Relaxed crystal structures

Mn2SiN3 (Cc), relaxed in r2SCAN:
{"group": "Cc", "cell": {"a": 5.686, "b": 9.791, "c": 9.243, "beta": 90.72}, "sites": [["Mn", "4a", 0.1364, 0.3366, 0.9654], ["Mn", "4a", 0.166, 0.3398, 0.5], ["Mn", "4a", 0.3298, 0.1745, 0.2182], ["Mn", "4a", 0.3359, 0.1552, 0.7496], ["Si", "4a", 0.1527, 0.0061, 0.4705], ["Si", "4a", 0.3378, 0.4991, 0.22], ["N", "4a", 0.1242, 0.0132, 0.2839], ["N", "4a", 0.1814, 0.349, 0.7369], ["N", "4a", 0.1903, 0.3569, 0.2845], ["N", "4a", 0.304, 0.1494, 0.9882], ["N", "4a", 0.3067, 0.1448, 0.5359], ["N", "4a", 0.3659, 0.4905, 0.0336]]}

MnGaSiN3 (Cc), relaxed in r2SCAN:
{"group": "Cc", "cell": {"a": 5.507, "b": 9.517, "c": 10.039, "beta": 90.93}, "sites": [["Mn", "4a", 0.1364, 0.327, 0.9654], ["Ga", "4a", 0.1331, 0.3411, 0.4599], ["Mn", "4a", 0.3108, 0.1723, 0.2154], ["Ga", "4a", 0.3008, 0.1592, 0.7097], ["Si", "4a", 0.1302, 0.0011, 0.4634], ["Si", "4a", 0.3104, 0.5091, 0.2134], ["N", "4a", 0.1012, -0.0061, 0.2874], ["N", "4a", 0.1762, 0.3377, 0.7631], ["N", "4a", 0.1392, 0.3645, 0.2651], ["N", "4a", 0.3036, 0.1394, 1.0138], ["N", "4a", 0.264, 0.1583, 0.5147], ["N", "4a", 0.3406, 0.5095, 0.0374]]}

MnSiN2 (I-42d), relaxed in r2SCAN:
{"group": "I-42d", "cell": {"a": 7.372, "c": 6.38}, "sites": [["Mn", "8d", 0.4431, 0.25, 0.125], ["Si", "8d", 0.0692, 0.25, 0.125], ["N", "16e", 0.2265, 0.0694, 0.0966]]}

Mn2SiN3 (Cc), relaxed in r2SCAN:
{"group": "Cc", "cell": {"a": 5.419, "b": 9.569, "c": 5.221, "beta": 107.23}, "sites": [["Mn", "4a", 0, 0.4128, 0], ["Mn", "4a", 0.0078, 0.7488, 0.0036], ["Si", "4a", 0.0063, 0.0773, 0.0093], ["N", "4a", 0.3417, 0.0807, 0.116], ["N", "4a", 0.3983, 0.4349, 0.1595], ["N", "4a", 0.3895, 0.7306, 0.1091]]}

MnN (Cccm), relaxed in r2SCAN:
{"group": "Cccm", "cell": {"a": 3.68, "b": 4.457, "c": 5.264}, "sites": [["Mn", "4e", 0.25, 0.25, 0], ["N", "4a", 0, 0, 0.25]]}
